Relaxed surfaces of HfN (Fm-3m)

Miller indices refer to the conventional cell with roughly a = 4.5 Å. A slab's termination, or an adsorbate's site, needn't be the most stable one. Unless it was free, the lattice is the bulk crystal's, which may come from another functional.

A (100) slab (6 Hf and 6 N atoms), relaxed in r2SCAN:
12
Lattice="3.1982 0 0 0 3.1982 0 0 0 26.3072" pbc="T T F"
N 1.599 1.599 7.418
Hf 0 0 7.616
N 0 0 9.727
Hf 1.599 1.599 9.784
Hf 0 0 11.965
N 1.599 1.599 12.083
N 0 0 14.225
Hf 1.599 1.599 14.343
Hf 0 0 16.524
N 1.599 1.599 16.581
Hf 1.599 1.599 18.691
N 0 0 18.889
